Relaxed structures: I4/mmm In(101) on P21/c As2Se3(010)

11 cells of In(101) on 2 of As2Se3(010), with [12-1] along [100]; the film is strained by +2.3% and −2.6% in the plane and +0.6% along its normal. The learned potential PET-MAD placed the film on the substrate, for up to three pairs of terminations. DFT then relaxed up to 6 Å on each side of the interface, with the rest of the substrate held and the rest of the film rigid, and the same atoms of each slab alone.

The strained slab of I4/mmm In(101) alone (In55), relaxed in r2SCAN+rVV10:
55
Lattice="8.6126 0 0 -0.1093 12.1222 0 0 0 24" pbc="T T F"
In 5.888 0.344 6.699
In 0.398 1.446 6.694
In 3.522 2.551 6.693
In 6.64 3.649 6.697
In 1.15 4.751 6.689
In 4.269 5.853 6.695
In 7.393 6.953 6.694
In 1.901 8.061 6.694
In 5.026 9.157 6.694
In 8.146 10.264 6.696
In 2.659 11.365 6.69
In 2.346 1.19 9.35
In 7.834 0.092 9.355
In 5.466 2.294 9.355
In -0.023 3.398 9.352
In 3.096 4.495 9.352
In 6.217 5.602 9.353
In 0.729 6.7 9.35
In 3.846 7.804 9.352
In 6.972 8.903 9.352
In 1.479 10.011 9.352
In 4.602 11.105 9.353
In 4.25 0.975 12.004
In 7.371 2.077 12.004
In 1.881 3.179 12.004
In 5.003 4.281 12.004
In 8.125 5.383 12.004
In 2.634 6.485 12.004
In 5.756 7.587 12.004
In 0.265 8.689 12.004
In 3.387 9.791 12.004
In 6.509 10.893 12.004
In 1.018 11.995 12.004
In 6.108 0.633 14.642
In 0.617 1.735 14.642
In 3.739 2.837 14.642
In 6.861 3.939 14.642
In 1.37 5.042 14.642
In 4.492 6.144 14.642
In 7.614 7.245 14.642
In 2.123 8.348 14.642
In 5.245 9.45 14.642
In 8.367 10.552 14.642
In 2.876 11.654 14.642
In 7.989 0.308 17.345
In 2.499 1.41 17.345
In 5.621 2.512 17.345
In 0.13 3.614 17.345
In 3.252 4.716 17.345
In 6.374 5.818 17.345
In 0.883 6.92 17.345
In 4.005 8.022 17.345
In 7.127 9.124 17.345
In 1.636 10.226 17.345
In 4.758 11.328 17.345
